Relaxed structures from a DFT study of an adlayer of SiH on Si-terminated CoSi2(111)

They can include metastable forms and reference structures, such as a clean host or a free molecule. Learned potentials proposed many of the starting structures, and made any amorphous part.

A slab (Co36HSi73), relaxed in rev-vdW-DF2 with the first 54 atoms held:
110
Lattice="11.3475 0 0 -5.6737 9.8272 0 0 0 27.5" pbc="T T F"
Si 0 2.184 6
Si 3.783 2.184 6
Si 7.565 2.184 6
Si -1.891 5.46 6
Si 1.891 5.46 6
Si 5.674 5.46 6
Si -3.782 8.735 6
Si 0 8.735 6
Si 3.783 8.735 6
Co 1.891 1.092 6.772
Co 5.674 1.092 6.772
Co 9.456 1.092 6.772
Co 0 4.368 6.772
Co 3.783 4.368 6.772
Co 7.565 4.368 6.772
Co -1.891 7.643 6.772
Co 1.891 7.643 6.772
Co 5.674 7.643 6.772
Si 0 0 7.544
Si 3.783 0 7.544
Si 7.565 0 7.544
Si -1.891 3.276 7.544
Si 1.891 3.276 7.544
Si 5.674 3.276 7.544
Si -3.783 6.552 7.544
Si 0 6.552 7.544
Si 3.783 6.552 7.544
Si 1.891 1.092 9.088
Si 5.674 1.092 9.088
Si 9.456 1.092 9.088
Si 0 4.368 9.088
Si 3.783 4.368 9.088
Si 7.565 4.368 9.088
Si -1.891 7.643 9.088
Si 1.891 7.643 9.088
Si 5.674 7.643 9.088
Co 0 0 9.861
Co 3.783 0 9.861
Co 7.565 0 9.861
Co -1.891 3.276 9.861
Co 1.891 3.276 9.861
Co 5.674 3.276 9.861
Co -3.783 6.552 9.861
Co 0 6.552 9.861
Co 3.783 6.552 9.861
Si 0 2.184 10.633
Si 3.783 2.184 10.633
Si 7.565 2.184 10.633
Si -1.891 5.46 10.633
Si 1.891 5.46 10.633
Si 5.674 5.46 10.633
Si -3.782 8.735 10.633
Si 0 8.735 10.633
Si 3.783 8.735 10.633
Si -1.871 3.249 12.199
Si 1.905 3.268 12.178
Si 5.699 3.267 12.178
Si -3.773 6.546 12.198
Si 0.033 6.547 12.199
Si 3.804 6.541 12.185
Si -5.654 9.813 12.186
Si -1.871 9.809 12.178
Si 1.915 9.813 12.187
Co 3.801 2.173 12.883
Co -1.87 5.447 12.919
Co 3.803 8.723 12.937
Co 0.032 2.164 12.955
Co 7.569 2.166 12.957
Co 1.924 5.441 12.955
Co 5.681 5.441 12.958
Co -3.763 8.738 12.958
Co 0.018 8.74 12.957
Si 1.904 1.081 13.746
Si 5.69 1.083 13.747
Si 9.472 1.079 13.713
Si 0.015 4.359 13.716
Si 3.798 4.362 13.746
Si 7.582 4.36 13.718
Si -1.876 7.632 13.718
Si 1.91 7.636 13.713
Si 5.686 7.636 13.715
Si 3.792 2.179 15.058
Si -1.879 5.452 15.22
Si 0.032 2.162 15.267
Si 7.555 2.163 15.268
Si 1.926 5.443 15.267
Si 5.663 5.444 15.269
Si 3.795 8.728 15.258
Si -3.774 8.753 15.269
Si 0.013 8.755 15.268
Co 9.465 1.09 16.016
Co -0.018 4.378 16.025
Co 7.606 4.379 16.025
Co -1.881 7.602 16.025
Co 1.897 7.636 16.016
Co 5.686 7.636 16.019
Co 2.007 1.148 16.143
Co 5.576 1.148 16.145
Co 3.792 4.24 16.143
Si 0.013 0.001 16.704
Si 7.565 0 16.704
Si -1.884 3.269 16.689
Si 5.814 3.351 16.75
Si -3.778 6.548 16.69
Si 0.009 6.549 16.689
Si 3.788 6.54 16.704
Si -1.886 9.668 16.75
Si 1.768 3.347 16.75
Si 3.795 2.176 17.564
H 3.791 2.178 19.058

A slab (Co36HSi73), relaxed in rev-vdW-DF2 with the first 54 atoms held:
110
Lattice="11.3475 0 0 -5.6737 9.8272 0 0 0 27.5" pbc="T T F"
Si 0 2.184 6
Si 3.783 2.184 6
Si 7.565 2.184 6
Si -1.891 5.46 6
Si 1.891 5.46 6
Si 5.674 5.46 6
Si -3.782 8.735 6
Si 0 8.735 6
Si 3.783 8.735 6
Co 1.891 1.092 6.772
Co 5.674 1.092 6.772
Co 9.456 1.092 6.772
Co 0 4.368 6.772
Co 3.783 4.368 6.772
Co 7.565 4.368 6.772
Co -1.891 7.643 6.772
Co 1.891 7.643 6.772
Co 5.674 7.643 6.772
Si 0 0 7.544
Si 3.783 0 7.544
Si 7.565 0 7.544
Si -1.891 3.276 7.544
Si 1.891 3.276 7.544
Si 5.674 3.276 7.544
Si -3.783 6.552 7.544
Si 0 6.552 7.544
Si 3.783 6.552 7.544
Si 1.891 1.092 9.088
Si 5.674 1.092 9.088
Si 9.456 1.092 9.088
Si 0 4.368 9.088
Si 3.783 4.368 9.088
Si 7.565 4.368 9.088
Si -1.891 7.643 9.088
Si 1.891 7.643 9.088
Si 5.674 7.643 9.088
Co 0 0 9.861
Co 3.783 0 9.861
Co 7.565 0 9.861
Co -1.891 3.276 9.861
Co 1.891 3.276 9.861
Co 5.674 3.276 9.861
Co -3.783 6.552 9.861
Co 0 6.552 9.861
Co 3.783 6.552 9.861
Si 0 2.184 10.633
Si 3.783 2.184 10.633
Si 7.565 2.184 10.633
Si -1.891 5.46 10.633
Si 1.891 5.46 10.633
Si 5.674 5.46 10.633
Si -3.782 8.735 10.633
Si 0 8.735 10.633
Si 3.783 8.735 10.633
Si -1.861 3.257 12.192
Si 1.936 3.261 12.193
Si 5.692 3.26 12.192
Si -3.753 6.54 12.192
Si 0.032 6.536 12.191
Si 3.813 6.535 12.192
Si -5.643 9.813 12.178
Si -1.861 9.81 12.194
Si 1.918 9.811 12.178
Co 0.049 2.177 12.928
Co 7.573 2.173 12.928
Co -1.864 5.444 12.946
Co 1.919 5.444 12.939
Co 5.702 5.446 12.936
Co 3.808 8.713 12.94
Co 3.811 2.162 12.952
Co -3.757 8.724 12.952
Co 0.028 8.72 12.953
Si 9.48 1.083 13.65
Si 1.912 1.076 13.732
Si 5.698 1.075 13.732
Si 0.027 4.356 13.713
Si 3.806 4.355 13.717
Si 7.582 4.354 13.712
Si -1.87 7.631 13.71
Si 1.919 7.634 13.711
Si 5.69 7.633 13.707
Si 0.042 2.178 15.24
Si 7.568 2.179 15.241
Si 5.695 5.456 15.25
Si 3.806 2.151 15.27
Si -1.867 5.46 15.258
Si 1.919 5.455 15.252
Si -3.749 8.723 15.264
Si 0.013 8.721 15.264
Si 3.806 8.786 15.259
Co 9.477 1.191 15.924
Co 3.807 4.345 16.022
Co 0.029 4.363 16.024
Co 7.579 4.362 16.021
Co -1.87 7.635 16.022
Co 1.923 7.652 16.009
Co 5.684 7.651 16.003
Co 1.888 1.071 16.056
Co 5.721 1.068 16.055
Si 3.799 0.003 16.698
Si -1.873 3.308 16.681
Si 1.91 3.272 16.694
Si 5.692 3.271 16.7
Si 0.033 6.547 16.675
Si 3.8 6.533 16.651
Si 7.563 6.546 16.677
Si 1.921 9.799 16.822
Si 5.681 9.798 16.818
Si 9.476 0.638 18.137
H 9.475 1.637 19.266

A slab (Co36H3Si75), relaxed in rev-vdW-DF2 with the first 54 atoms held:
114
Lattice="11.3475 0 0 -5.6737 9.8272 0 0 0 27.5" pbc="T T F"
Si 0 2.184 6
Si 3.783 2.184 6
Si 7.565 2.184 6
Si -1.891 5.46 6
Si 1.891 5.46 6
Si 5.674 5.46 6
Si -3.782 8.735 6
Si 0 8.735 6
Si 3.783 8.735 6
Co 1.891 1.092 6.772
Co 5.674 1.092 6.772
Co 9.456 1.092 6.772
Co 0 4.368 6.772
Co 3.783 4.368 6.772
Co 7.565 4.368 6.772
Co -1.891 7.643 6.772
Co 1.891 7.643 6.772
Co 5.674 7.643 6.772
Si 0 0 7.544
Si 3.783 0 7.544
Si 7.565 0 7.544
Si -1.891 3.276 7.544
Si 1.891 3.276 7.544
Si 5.674 3.276 7.544
Si -3.783 6.552 7.544
Si 0 6.552 7.544
Si 3.783 6.552 7.544
Si 1.891 1.092 9.088
Si 5.674 1.092 9.088
Si 9.456 1.092 9.088
Si 0 4.368 9.088
Si 3.783 4.368 9.088
Si 7.565 4.368 9.088
Si -1.891 7.643 9.088
Si 1.891 7.643 9.088
Si 5.674 7.643 9.088
Co 0 0 9.861
Co 3.783 0 9.861
Co 7.565 0 9.861
Co -1.891 3.276 9.861
Co 1.891 3.276 9.861
Co 5.674 3.276 9.861
Co -3.783 6.552 9.861
Co 0 6.552 9.861
Co 3.783 6.552 9.861
Si 0 2.184 10.633
Si 3.783 2.184 10.633
Si 7.565 2.184 10.633
Si -1.891 5.46 10.633
Si 1.891 5.46 10.633
Si 5.674 5.46 10.633
Si -3.782 8.735 10.633
Si 0 8.735 10.633
Si 3.783 8.735 10.633
Si -1.878 3.26 12.185
Si 1.91 3.259 12.193
Si 5.697 3.262 12.182
Si -3.762 6.535 12.185
Si 0.016 6.542 12.193
Si 3.807 6.543 12.193
Si -5.657 9.817 12.187
Si -1.867 9.817 12.185
Si 1.911 9.823 12.185
Co 0.01 2.169 12.942
Co 3.808 2.17 12.945
Co -1.879 5.442 12.942
Co 1.911 5.448 12.932
Co 5.698 5.444 12.946
Co -3.764 8.724 12.92
Co 0.022 8.732 12.941
Co 3.8 8.733 12.942
Co 7.581 2.174 12.959
Si 1.904 1.079 13.71
Si 5.691 1.085 13.738
Si 9.466 1.086 13.737
Si 0.014 4.357 13.712
Si 3.8 4.357 13.716
Si 7.58 4.355 13.739
Si -1.881 7.637 13.708
Si 1.907 7.636 13.713
Si 5.691 7.638 13.711
Si 0.017 2.166 15.241
Si 3.783 2.166 15.242
Si 7.572 2.179 15.244
Si -1.89 5.468 15.241
Si 1.901 5.454 15.238
Si 5.69 5.467 15.244
Si -3.773 8.729 15.219
Si -0.007 8.729 15.241
Si 3.807 8.729 15.241
Co 1.898 1.086 16.027
Co 0.014 4.367 16.024
Co 3.784 4.367 16.028
Co -1.885 7.639 16.025
Co 1.899 7.631 16.024
Co 5.682 7.64 16.028
Co 5.672 1.082 16.107
Co 9.469 1.085 16.108
Co 7.573 4.371 16.111
Si -1.811 3.316 16.73
Si 1.894 3.266 16.681
Si 5.605 3.313 16.73
Si -3.776 6.596 16.692
Si -0.001 6.552 16.678
Si 3.793 6.554 16.682
Si 1.894 9.737 16.729
Si -5.631 9.802 16.687
Si -1.927 9.799 16.69
Si 6.318 1.461 18.229
Si 8.816 1.46 18.228
Si 7.567 3.623 18.232
H 5.776 1.148 19.586
H 9.36 1.146 19.585
H 7.566 4.248 19.589

A slab (Co36H3Si75), relaxed in rev-vdW-DF2 with the first 54 atoms held:
114
Lattice="11.3475 0 0 -5.6737 9.8272 0 0 0 27.5" pbc="T T F"
Si 0 2.184 6
Si 3.783 2.184 6
Si 7.565 2.184 6
Si -1.891 5.46 6
Si 1.891 5.46 6
Si 5.674 5.46 6
Si -3.782 8.735 6
Si 0 8.735 6
Si 3.783 8.735 6
Co 1.891 1.092 6.772
Co 5.674 1.092 6.772
Co 9.456 1.092 6.772
Co 0 4.368 6.772
Co 3.783 4.368 6.772
Co 7.565 4.368 6.772
Co -1.891 7.643 6.772
Co 1.891 7.643 6.772
Co 5.674 7.643 6.772
Si 0 0 7.544
Si 3.783 0 7.544
Si 7.565 0 7.544
Si -1.891 3.276 7.544
Si 1.891 3.276 7.544
Si 5.674 3.276 7.544
Si -3.783 6.552 7.544
Si 0 6.552 7.544
Si 3.783 6.552 7.544
Si 1.891 1.092 9.088
Si 5.674 1.092 9.088
Si 9.456 1.092 9.088
Si 0 4.368 9.088
Si 3.783 4.368 9.088
Si 7.565 4.368 9.088
Si -1.891 7.643 9.088
Si 1.891 7.643 9.088
Si 5.674 7.643 9.088
Co 0 0 9.861
Co 3.783 0 9.861
Co 7.565 0 9.861
Co -1.891 3.276 9.861
Co 1.891 3.276 9.861
Co 5.674 3.276 9.861
Co -3.783 6.552 9.861
Co 0 6.552 9.861
Co 3.783 6.552 9.861
Si 0 2.184 10.633
Si 3.783 2.184 10.633
Si 7.565 2.184 10.633
Si -1.891 5.46 10.633
Si 1.891 5.46 10.633
Si 5.674 5.46 10.633
Si -3.782 8.735 10.633
Si 0 8.735 10.633
Si 3.783 8.735 10.633
Si 0.004 0.017 12.167
Si 7.539 0.018 12.167
Si 1.865 3.293 12.167
Si 5.677 3.293 12.167
Si 9.445 3.268 12.167
Si 3.772 6.543 12.167
Si 0.004 6.569 12.167
Si 7.539 6.569 12.167
Si -1.902 9.819 12.167
Co 3.77 2.193 12.887
Co -1.903 5.469 12.887
Co 3.771 8.745 12.887
Co -0.012 2.193 13.011
Co 7.553 2.193 13.011
Co 1.879 5.469 13.011
Co 5.662 5.469 13.011
Co -3.794 8.745 13.011
Co -0.012 8.745 13.011
Si 1.881 1.105 13.734
Si 5.655 1.106 13.733
Si 9.443 1.098 13.734
Si -0.019 4.381 13.734
Si 3.769 4.374 13.734
Si 7.555 4.38 13.734
Si -1.905 7.65 13.734
Si 1.881 7.656 13.734
Si 5.655 7.657 13.733
Si 3.762 2.2 15.054
Si -1.912 5.475 15.054
Si 3.762 8.751 15.054
Si -0.021 2.199 15.288
Si 7.544 2.199 15.288
Si 1.871 5.475 15.288
Si 5.653 5.475 15.288
Si -3.803 8.751 15.288
Si -0.021 8.751 15.288
Co 9.436 0.976 16.175
Co 1.985 1.174 16.174
Co 5.538 1.174 16.176
Co 3.762 4.251 16.175
Co -0.136 4.45 16.176
Co 7.659 4.449 16.174
Co -1.912 7.527 16.174
Co 1.985 7.725 16.174
Co 5.538 7.726 16.176
Si 0.118 0.095 16.722
Si 7.408 0.094 16.721
Si 9.436 3.132 16.722
Si 1.735 3.37 16.721
Si 5.792 3.371 16.722
Si 3.762 6.408 16.723
Si 0.118 6.647 16.722
Si 7.408 6.645 16.721
Si -1.912 9.683 16.722
Si 3.763 2.199 17.547
Si -1.91 5.476 17.547
Si 3.763 8.752 17.547
H 3.761 2.201 19.042
H -1.912 5.476 19.042
H 3.761 8.754 19.042

A slab (Co36H6Si78), relaxed in rev-vdW-DF2 with the first 54 atoms held:
120
Lattice="11.3475 0 0 -5.6737 9.8272 0 0 0 27.5" pbc="T T F"
Si 0 2.184 6
Si 3.783 2.184 6
Si 7.565 2.184 6
Si -1.891 5.46 6
Si 1.891 5.46 6
Si 5.674 5.46 6
Si -3.782 8.735 6
Si 0 8.735 6
Si 3.783 8.735 6
Co 1.891 1.092 6.772
Co 5.674 1.092 6.772
Co 9.456 1.092 6.772
Co 0 4.368 6.772
Co 3.783 4.368 6.772
Co 7.565 4.368 6.772
Co -1.891 7.643 6.772
Co 1.891 7.643 6.772
Co 5.674 7.643 6.772
Si 0 0 7.544
Si 3.783 0 7.544
Si 7.565 0 7.544
Si -1.891 3.276 7.544
Si 1.891 3.276 7.544
Si 5.674 3.276 7.544
Si -3.783 6.552 7.544
Si 0 6.552 7.544
Si 3.783 6.552 7.544
Si 1.891 1.092 9.088
Si 5.674 1.092 9.088
Si 9.456 1.092 9.088
Si 0 4.368 9.088
Si 3.783 4.368 9.088
Si 7.565 4.368 9.088
Si -1.891 7.643 9.088
Si 1.891 7.643 9.088
Si 5.674 7.643 9.088
Co 0 0 9.861
Co 3.783 0 9.861
Co 7.565 0 9.861
Co -1.891 3.276 9.861
Co 1.891 3.276 9.861
Co 5.674 3.276 9.861
Co -3.783 6.552 9.861
Co 0 6.552 9.861
Co 3.783 6.552 9.861
Si 0 2.184 10.633
Si 3.783 2.184 10.633
Si 7.565 2.184 10.633
Si -1.891 5.46 10.633
Si 1.891 5.46 10.633
Si 5.674 5.46 10.633
Si -3.782 8.735 10.633
Si 0 8.735 10.633
Si 3.783 8.735 10.633
Si -1.872 3.259 12.182
Si 1.917 3.266 12.185
Si 5.69 3.265 12.182
Si -3.756 6.542 12.185
Si 0.017 6.541 12.182
Si 3.802 6.535 12.182
Si -5.657 9.817 12.182
Si -1.872 9.811 12.182
Si 1.918 9.817 12.185
Co 0.026 2.178 12.948
Co 3.8 2.163 12.945
Co 7.575 2.176 12.944
Co -1.873 5.439 12.945
Co 1.901 5.452 12.944
Co 5.7 5.454 12.947
Co -3.772 8.727 12.944
Co 0.026 8.729 12.948
Co 3.8 8.714 12.945
Si 1.908 1.082 13.735
Si 5.688 1.085 13.736
Si 9.469 1.081 13.68
Si 0.015 4.361 13.736
Si 3.795 4.357 13.68
Si 7.581 4.358 13.735
Si -1.879 7.633 13.68
Si 1.908 7.633 13.735
Si 5.688 7.637 13.736
Si 3.823 2.135 15.247
Si 0.025 2.178 15.248
Si 7.559 2.214 15.246
Si -1.851 5.411 15.247
Si 1.885 5.49 15.246
Si 5.699 5.454 15.248
Si 0.025 8.73 15.248
Si 3.823 8.687 15.248
Si -3.788 8.765 15.246
Co 9.45 1.071 15.944
Co 3.776 4.347 15.944
Co -1.897 7.623 15.945
Co 1.955 1.09 16.098
Co 5.72 1.124 16.097
Co 0.046 4.399 16.098
Co 7.629 4.366 16.098
Co 1.955 7.641 16.098
Co 5.72 7.675 16.097
Si 7.646 0.031 16.724
Si 1.972 3.307 16.724
Si -3.701 6.583 16.724
Si 11.296 0.023 16.788
Si 9.464 3.197 16.786
Si 5.621 3.298 16.789
Si 3.791 6.473 16.786
Si -0.052 6.574 16.79
Si -1.883 9.748 16.786
Si 5.643 0.255 18.249
Si 1.167 1.459 18.249
Si 6.84 4.735 18.249
Si 5.643 6.806 18.249
Si 1.166 8.011 18.249
Si -0.033 3.531 18.25
H 1.904 1.097 19.504
H 5.695 1.069 19.508
H 0.017 4.346 19.508
H 7.575 4.373 19.505
H 5.694 7.619 19.508
H 1.903 7.651 19.505

A slab (Co36H6Si78), relaxed in rev-vdW-DF2 with the first 54 atoms held:
120
Lattice="11.3475 0 0 -5.6737 9.8272 0 0 0 27.5" pbc="T T F"
Si 0 2.184 6
Si 3.783 2.184 6
Si 7.565 2.184 6
Si -1.891 5.46 6
Si 1.891 5.46 6
Si 5.674 5.46 6
Si -3.782 8.735 6
Si 0 8.735 6
Si 3.783 8.735 6
Co 1.891 1.092 6.772
Co 5.674 1.092 6.772
Co 9.456 1.092 6.772
Co 0 4.368 6.772
Co 3.783 4.368 6.772
Co 7.565 4.368 6.772
Co -1.891 7.643 6.772
Co 1.891 7.643 6.772
Co 5.674 7.643 6.772
Si 0 0 7.544
Si 3.783 0 7.544
Si 7.565 0 7.544
Si -1.891 3.276 7.544
Si 1.891 3.276 7.544
Si 5.674 3.276 7.544
Si -3.783 6.552 7.544
Si 0 6.552 7.544
Si 3.783 6.552 7.544
Si 1.891 1.092 9.088
Si 5.674 1.092 9.088
Si 9.456 1.092 9.088
Si 0 4.368 9.088
Si 3.783 4.368 9.088
Si 7.565 4.368 9.088
Si -1.891 7.643 9.088
Si 1.891 7.643 9.088
Si 5.674 7.643 9.088
Co 0 0 9.861
Co 3.783 0 9.861
Co 7.565 0 9.861
Co -1.891 3.276 9.861
Co 1.891 3.276 9.861
Co 5.674 3.276 9.861
Co -3.783 6.552 9.861
Co 0 6.552 9.861
Co 3.783 6.552 9.861
Si 0 2.184 10.633
Si 3.783 2.184 10.633
Si 7.565 2.184 10.633
Si -1.891 5.46 10.633
Si 1.891 5.46 10.633
Si 5.674 5.46 10.633
Si -3.782 8.735 10.633
Si 0 8.735 10.633
Si 3.783 8.735 10.633
Si -0.003 0.019 12.169
Si 3.768 0.008 12.183
Si 7.582 0.011 12.185
Si -1.88 3.264 12.168
Si 1.887 3.273 12.177
Si 5.669 3.261 12.181
Si -0.001 6.535 12.185
Si -3.78 6.554 12.171
Si 3.764 6.555 12.18
Co 5.665 5.455 12.891
Co 0.005 8.739 12.917
Co 0.004 2.187 12.975
Co 3.775 2.188 12.981
Co 7.574 2.195 12.965
Co -1.9 5.438 12.952
Co 1.89 5.45 12.98
Co -3.807 8.742 12.953
Co 3.797 8.74 12.964
Si 1.883 1.094 13.743
Si 5.674 1.087 13.719
Si 9.464 1.101 13.737
Si -0.008 4.366 13.742
Si 7.564 4.367 13.744
Si -1.893 7.645 13.659
Si 5.669 7.65 13.742
Si 1.883 7.653 13.715
Si 3.762 4.36 13.758
Si 5.656 5.461 15.061
Si 7.569 2.208 15.244
Si -1.92 5.461 15.235
Si -3.807 8.733 15.236
Si -0.018 8.739 15.201
Si 3.795 8.745 15.242
Si 3.78 2.143 15.277
Si 0.006 2.201 15.257
Si 1.846 5.497 15.275
Co -1.897 7.655 15.926
Co 1.889 1.079 16.133
Co 5.706 1.091 16.057
Co 9.46 1.106 16.122
Co -0.025 4.395 16.131
Co 1.894 7.695 16.055
Co 3.847 4.419 16.159
Co 7.454 4.434 16.172
Co 5.663 7.535 16.17
Si 7.589 0.03 16.714
Si 5.655 3.183 16.659
Si 1.957 3.327 16.746
Si 9.36 3.342 16.75
Si -3.655 6.639 16.707
Si 3.681 6.603 16.661
Si 5.671 9.73 16.75
Si -0.085 6.593 16.798
Si -1.907 9.754 16.798
Si 5.681 5.475 17.576
Si 1.243 1.472 18.244
Si 10.093 1.478 18.243
Si -0.009 3.647 18.242
Si 1.11 8.009 18.248
Si 5.59 0.255 18.251
H 5.665 5.469 19.072
H 5.702 1.113 19.476
H 1.908 7.672 19.473
H 9.531 1.147 19.588
H 1.794 1.162 19.599
H -0.002 4.28 19.597

A slab (Co36H6Si78), relaxed in rev-vdW-DF2 with the first 54 atoms held:
120
Lattice="11.3475 0 0 -5.6737 9.8272 0 0 0 27.5" pbc="T T F"
Si 0 2.184 6
Si 3.783 2.184 6
Si 7.565 2.184 6
Si -1.891 5.46 6
Si 1.891 5.46 6
Si 5.674 5.46 6
Si -3.782 8.735 6
Si 0 8.735 6
Si 3.783 8.735 6
Co 1.891 1.092 6.772
Co 5.674 1.092 6.772
Co 9.456 1.092 6.772
Co 0 4.368 6.772
Co 3.783 4.368 6.772
Co 7.565 4.368 6.772
Co -1.891 7.643 6.772
Co 1.891 7.643 6.772
Co 5.674 7.643 6.772
Si 0 0 7.544
Si 3.783 0 7.544
Si 7.565 0 7.544
Si -1.891 3.276 7.544
Si 1.891 3.276 7.544
Si 5.674 3.276 7.544
Si -3.783 6.552 7.544
Si 0 6.552 7.544
Si 3.783 6.552 7.544
Si 1.891 1.092 9.088
Si 5.674 1.092 9.088
Si 9.456 1.092 9.088
Si 0 4.368 9.088
Si 3.783 4.368 9.088
Si 7.565 4.368 9.088
Si -1.891 7.643 9.088
Si 1.891 7.643 9.088
Si 5.674 7.643 9.088
Co 0 0 9.861
Co 3.783 0 9.861
Co 7.565 0 9.861
Co -1.891 3.276 9.861
Co 1.891 3.276 9.861
Co 5.674 3.276 9.861
Co -3.783 6.552 9.861
Co 0 6.552 9.861
Co 3.783 6.552 9.861
Si 0 2.184 10.633
Si 3.783 2.184 10.633
Si 7.565 2.184 10.633
Si -1.891 5.46 10.633
Si 1.891 5.46 10.633
Si 5.674 5.46 10.633
Si -3.782 8.735 10.633
Si 0 8.735 10.633
Si 3.783 8.735 10.633
Si -1.868 3.28 12.189
Si 1.902 3.268 12.176
Si 5.69 3.275 12.175
Si 0.004 6.542 12.183
Si 3.796 6.546 12.185
Si -3.777 6.556 12.187
Si -5.658 9.806 12.196
Si -1.876 9.809 12.177
Si 1.914 9.822 12.179
Co 0.015 2.168 12.938
Co 3.788 2.173 12.926
Co 7.596 2.194 12.939
Co -1.894 5.467 12.95
Co 1.894 5.452 12.93
Co 0.02 8.718 12.945
Co 5.683 5.456 12.954
Co -3.761 8.73 12.965
Co 3.796 8.722 12.968
Si 5.691 1.091 13.635
Si 1.902 1.085 13.736
Si 9.465 1.078 13.733
Si -0.001 4.361 13.7
Si 3.786 4.362 13.708
Si 7.563 4.375 13.743
Si 1.908 7.63 13.737
Si 5.688 7.64 13.748
Si -1.872 7.651 13.745
Si -0.002 2.167 15.228
Si 3.768 2.186 15.196
Si 7.594 2.222 15.232
Si 1.886 5.443 15.207
Si 5.645 5.443 15.25
Si -1.904 5.465 15.237
Si 0.062 8.723 15.231
Si 3.774 8.702 15.293
Si -3.72 8.767 15.271
Co 5.711 1.118 15.886
Co -0.032 4.361 16.006
Co 3.728 4.351 16.049
Co 1.881 1.09 16.114
Co 9.455 1.083 16.059
Co 7.571 4.395 16.132
Co -1.861 7.649 16.114
Co 1.922 7.568 16.12
Co 5.725 7.667 16.076
Si 11.32 0.008 16.667
Si -1.879 3.253 16.667
Si 1.788 3.309 16.711
Si 0.012 6.467 16.724
Si -3.728 6.604 16.735
Si 3.912 0.084 16.822
Si 7.545 0.07 16.782
Si 5.671 3.205 16.773
Si 3.81 6.507 16.788
Si 3.789 3.596 18.216
Si 1.212 8.118 18.246
Si 2.628 1.519 18.257
Si 6.843 4.772 18.271
Si 5.66 6.826 18.265
Si -1.166 8.073 18.257
H 1.952 1.1 19.527
H 3.716 4.415 19.468
H 7.549 4.394 19.539
H 5.708 7.648 19.518
H -1.865 7.666 19.519
H 1.897 7.732 19.523

A slab (Co36H6Si78), relaxed in rev-vdW-DF2 with the first 54 atoms held:
120
Lattice="11.3475 0 0 -5.6737 9.8272 0 0 0 27.5" pbc="T T F"
Si 0 2.184 6
Si 3.783 2.184 6
Si 7.565 2.184 6
Si -1.891 5.46 6
Si 1.891 5.46 6
Si 5.674 5.46 6
Si -3.782 8.735 6
Si 0 8.735 6
Si 3.783 8.735 6
Co 1.891 1.092 6.772
Co 5.674 1.092 6.772
Co 9.456 1.092 6.772
Co 0 4.368 6.772
Co 3.783 4.368 6.772
Co 7.565 4.368 6.772
Co -1.891 7.643 6.772
Co 1.891 7.643 6.772
Co 5.674 7.643 6.772
Si 0 0 7.544
Si 3.783 0 7.544
Si 7.565 0 7.544
Si -1.891 3.276 7.544
Si 1.891 3.276 7.544
Si 5.674 3.276 7.544
Si -3.783 6.552 7.544
Si 0 6.552 7.544
Si 3.783 6.552 7.544
Si 1.891 1.092 9.088
Si 5.674 1.092 9.088
Si 9.456 1.092 9.088
Si 0 4.368 9.088
Si 3.783 4.368 9.088
Si 7.565 4.368 9.088
Si -1.891 7.643 9.088
Si 1.891 7.643 9.088
Si 5.674 7.643 9.088
Co 0 0 9.861
Co 3.783 0 9.861
Co 7.565 0 9.861
Co -1.891 3.276 9.861
Co 1.891 3.276 9.861
Co 5.674 3.276 9.861
Co -3.783 6.552 9.861
Co 0 6.552 9.861
Co 3.783 6.552 9.861
Si 0 2.184 10.633
Si 3.783 2.184 10.633
Si 7.565 2.184 10.633
Si -1.891 5.46 10.633
Si 1.891 5.46 10.633
Si 5.674 5.46 10.633
Si -3.782 8.735 10.633
Si 0 8.735 10.633
Si 3.783 8.735 10.633
Si -1.867 3.265 12.176
Si 1.905 3.27 12.18
Si 5.69 3.275 12.176
Si -3.767 6.548 12.183
Si 0.023 6.549 12.183
Si 3.792 6.551 12.19
Si -5.66 9.807 12.187
Si -1.887 9.823 12.181
Si 1.908 9.808 12.181
Co 0.014 2.17 12.947
Co 3.797 2.189 12.944
Co 7.589 2.171 12.922
Co -1.865 5.455 12.924
Co 1.903 5.457 12.95
Co 5.681 5.462 12.948
Co -3.771 8.72 12.966
Co 0.004 8.73 12.951
Co 3.793 8.724 12.968
Si 1.909 1.081 13.696
Si 5.683 1.096 13.684
Si 9.467 1.081 13.735
Si 0.013 4.356 13.722
Si 3.786 4.372 13.732
Si 7.578 4.365 13.666
Si -1.887 7.635 13.739
Si 1.893 7.643 13.743
Si 5.679 7.645 13.753
Si 0.018 2.157 15.245
Si 3.813 2.241 15.247
Si 7.582 2.191 15.201
Si -1.881 5.446 15.199
Si 1.865 5.423 15.242
Si 5.673 5.468 15.245
Si -0.016 8.756 15.247
Si -3.752 8.682 15.291
Si 3.756 8.774 15.286
Co 7.592 4.365 15.943
Co 1.953 1.058 15.971
Co 5.689 1.156 15.97
Co 9.415 1.1 16.098
Co -0.025 4.37 16.079
Co 3.725 4.398 16.096
Co -1.903 7.567 16.105
Co 1.871 7.611 16.08
Co 5.635 7.685 16.099
Si 9.388 3.306 16.726
Si -0.003 6.502 16.72
Si 3.734 6.591 16.726
Si 0.08 0.02 16.796
Si 3.823 0.066 16.786
Si 7.507 0.056 16.78
Si 1.911 3.193 16.778
Si 5.741 3.289 16.773
Si 7.557 6.479 16.789
Si 10.209 1.453 18.247
Si 0.063 3.519 18.239
Si 4.506 4.738 18.241
Si -1.22 8.116 18.244
Si 1.171 8.143 18.247
Si 5.71 6.797 18.261
H 9.483 1.085 19.506
H 0.031 4.346 19.49
H 3.771 4.38 19.498
H 5.659 7.599 19.526
H -1.899 7.678 19.507
H 1.863 7.714 19.507
